Relaxed structures: Fm-3m LiBr(100) on P42/nmc HfO2(001)

4 cells of LiBr(100) on 5 of HfO2(001), with [01-1] along [120]; the film is strained by +3.6% and +3.6% in the plane and −2.0% along its normal. The learned potential PET-MAD placed the film on the substrate, for up to three pairs of terminations. DFT then relaxed up to 6 Å on each side of the interface, with the rest of the substrate held and the rest of the film rigid, and the same atoms of each slab alone.

The interface (28 Br, 35 Hf, 28 Li and 70 O atoms), relaxed in r2SCAN+rVV10:
161
Lattice="3.5642 7.1284 0 -7.1284 3.5642 0 0 0 50.4" pbc="T T F"
O -5.373 3.572 7.076
O -1.809 3.572 7.076
O 1.755 3.572 7.076
O -1.809 7.136 7.076
O 1.755 7.136 7.076
Hf -1.805 1.789 8.02
Hf -5.369 5.354 8.02
Hf -1.805 5.354 8.02
Hf 1.76 5.354 8.02
Hf -1.805 8.918 8.02
O -0.022 1.791 8.954
O -3.586 5.355 8.954
O -0.022 5.355 8.954
O -3.586 8.92 8.954
O -0.022 8.92 8.954
O -5.367 3.571 9.685
O -1.803 3.571 9.685
O 1.761 3.571 9.685
O -1.803 7.135 9.685
O 1.761 7.135 9.685
Hf -3.588 3.565 10.658
Hf -0.024 3.565 10.658
Hf -3.588 7.129 10.658
Hf -0.024 7.129 10.658
Hf 3.541 7.129 10.658
O -0.004 1.783 11.657
O -3.569 5.347 11.657
O -0.004 5.347 11.657
O -3.569 8.911 11.657
O -0.004 8.911 11.657
O -5.345 3.564 12.255
O -1.78 3.564 12.255
O -5.345 7.129 12.255
O -1.78 7.129 12.255
O 1.784 7.129 12.255
Hf -1.782 1.782 13.268
Hf -5.346 5.346 13.268
Hf -1.782 5.346 13.268
Hf 1.782 5.346 13.268
Hf -1.782 8.911 13.268
O -3.564 1.782 14.307
O 0 1.782 14.307
O -3.564 5.346 14.307
O 0 5.346 14.307
O -3.564 8.911 14.307
O -5.346 3.564 14.806
O -1.782 3.564 14.806
O 1.782 3.564 14.806
O -1.782 7.128 14.806
O 1.782 7.128 14.806
Hf 0 0 15.844
Hf -3.564 3.564 15.844
Hf 0 3.564 15.844
Hf -3.564 7.128 15.844
Hf 0 7.128 15.844
O -3.564 1.782 16.883
O 0 1.782 16.883
O -3.564 5.346 16.883
O 0 5.346 16.883
O -3.564 8.911 16.883
O -5.346 3.564 17.382
O -1.782 3.564 17.382
O 1.782 3.564 17.382
O -1.782 7.128 17.382
O 1.782 7.128 17.382
Hf -1.782 1.782 18.421
Hf -5.346 5.346 18.421
Hf -1.782 5.346 18.421
Hf 1.782 5.346 18.421
Hf -1.782 8.911 18.421
O -3.564 1.812 19.448
O -0.005 1.785 19.416
O -3.559 5.375 19.437
O -0.003 5.352 19.443
O -3.566 8.942 19.417
O -5.349 3.585 20.02
O 1.781 3.579 19.989
O -1.79 7.149 20.012
O 1.757 7.147 20.044
O -1.793 3.583 20.054
Hf 0.008 0.03 21.011
Hf -3.567 3.523 21.04
Hf 0.035 3.609 21.006
Hf -3.565 7.104 21.02
Hf -0.017 7.128 21.039
O -0.059 1.828 21.949
O -3.769 5.314 21.999
O -0.12 5.365 22.022
O -3.664 8.919 21.951
O -0.205 8.886 22.031
O -5.582 3.561 22.746
O 1.594 3.655 22.672
O -2.007 7.039 22.688
O -2.065 3.52 22.802
O 1.618 7.187 22.785
Hf -5.596 5.409 23.544
Hf -2.096 8.85 23.561
Hf -2.102 5.295 23.733
Hf 1.497 5.409 23.709
Hf -2.103 1.782 23.843
O -0.162 1.854 24.56
O -0.285 5.364 24.612
O -3.892 5.645 24.592
O -3.796 8.628 24.564
O -0.412 8.854 24.625
Li -3.85 7.149 25.828
Br -2.275 3.636 26.213
Br 1.723 7.075 26.202
Li -0.331 1.929 26.436
Li -0.211 8.779 26.519
Li -0.292 5.364 26.584
Br 1.299 3.476 27.17
Br -1.887 7.25 27.203
Br -2.345 1.721 29.729
Br -5.801 3.678 29.785
Li 0.748 2.777 30.002
Br -0.435 5.246 29.965
Li -1.312 7.808 29.98
Li -3.103 4.428 30.09
Li 2.363 6.307 30.091
Br -3.918 7.169 30.139
Li -2.205 1.779 32.635
Br 0.468 2.671 32.635
Li -5.769 3.561 32.635
Br -3.096 4.453 32.635
Li -0.423 5.344 32.635
Br 2.25 6.235 32.635
Li -3.987 7.126 32.635
Br -1.314 8.017 32.635
Br -2.205 1.779 35.3
Li 0.468 2.671 35.3
Br -5.769 3.561 35.3
Li -3.096 4.453 35.3
Br -0.423 5.344 35.3
Li 2.25 6.235 35.3
Br -3.987 7.126 35.3
Li -1.314 8.017 35.3
Li -2.205 1.779 37.966
Br 0.468 2.671 37.966
Li -5.769 3.561 37.966
Br -3.096 4.453 37.966
Li -0.423 5.344 37.966
Br 2.25 6.235 37.966
Li -3.987 7.126 37.966
Br -1.314 8.017 37.966
Br -2.208 1.778 40.593
Br -5.772 3.56 40.593
Br -0.425 5.342 40.593
Br -3.99 7.124 40.593
Li 0.484 2.683 40.672
Li -3.08 4.465 40.672
Li 2.266 6.247 40.672
Li -1.298 8.029 40.672
Li -2.202 1.787 43.123
Li -5.766 3.569 43.123
Li -0.42 5.351 43.123
Li -3.984 7.133 43.123
Br 0.468 2.671 43.336
Br -3.096 4.453 43.336
Br 2.25 6.235 43.336
Br -1.314 8.017 43.336

The strained slab of Fm-3m LiBr(100) alone (28 Br and 28 Li atoms), relaxed in r2SCAN+rVV10:
56
Lattice="3.5642 7.1284 0 -7.1284 3.5642 0 0 0 30.24" pbc="T T F"
Br 0.555 2.625 7.079
Br -3.01 4.345 7.089
Br 2.136 6.275 7.088
Br -1.445 8.018 7.093
Li -1.981 1.89 7.322
Li -5.553 3.579 7.313
Li -0.43 5.44 7.311
Li -4.03 7.381 7.323
Li -3.067 4.443 9.748
Li -1.312 8.017 9.743
Br -2.21 1.752 9.837
Li 0.519 2.657 9.76
Br -5.779 3.546 9.831
Br -0.428 5.324 9.835
Li 2.233 6.267 9.756
Br -3.999 7.096 9.832
Li -2.206 1.764 12.46
Br 0.467 2.656 12.46
Li -5.771 3.546 12.46
Br -3.098 4.438 12.46
Li -0.424 5.329 12.46
Br 2.249 6.22 12.46
Li -3.989 7.111 12.46
Br -1.315 8.002 12.46
Br -2.206 1.764 15.126
Li 0.467 2.656 15.126
Br -5.771 3.546 15.126
Li -3.098 4.438 15.126
Br -0.424 5.329 15.126
Li 2.249 6.22 15.126
Br -3.989 7.111 15.126
Li -1.315 8.002 15.126
Li -2.206 1.764 17.791
Br 0.467 2.656 17.791
Li -5.771 3.546 17.791
Br -3.098 4.438 17.791
Li -0.424 5.329 17.791
Br 2.249 6.22 17.791
Li -3.989 7.111 17.791
Br -1.315 8.002 17.791
Br -2.209 1.763 20.418
Br -5.773 3.545 20.418
Br -0.427 5.327 20.418
Br -3.991 7.109 20.418
Li 0.483 2.668 20.498
Li -3.082 4.45 20.498
Li 2.265 6.232 20.498
Li -1.299 8.014 20.498
Li -2.204 1.772 22.948
Li -5.768 3.554 22.948
Li -0.422 5.336 22.948
Li -3.986 7.118 22.948
Br 0.467 2.656 23.161
Br -3.097 4.438 23.161
Br 2.249 6.22 23.161
Br -1.315 8.002 23.161
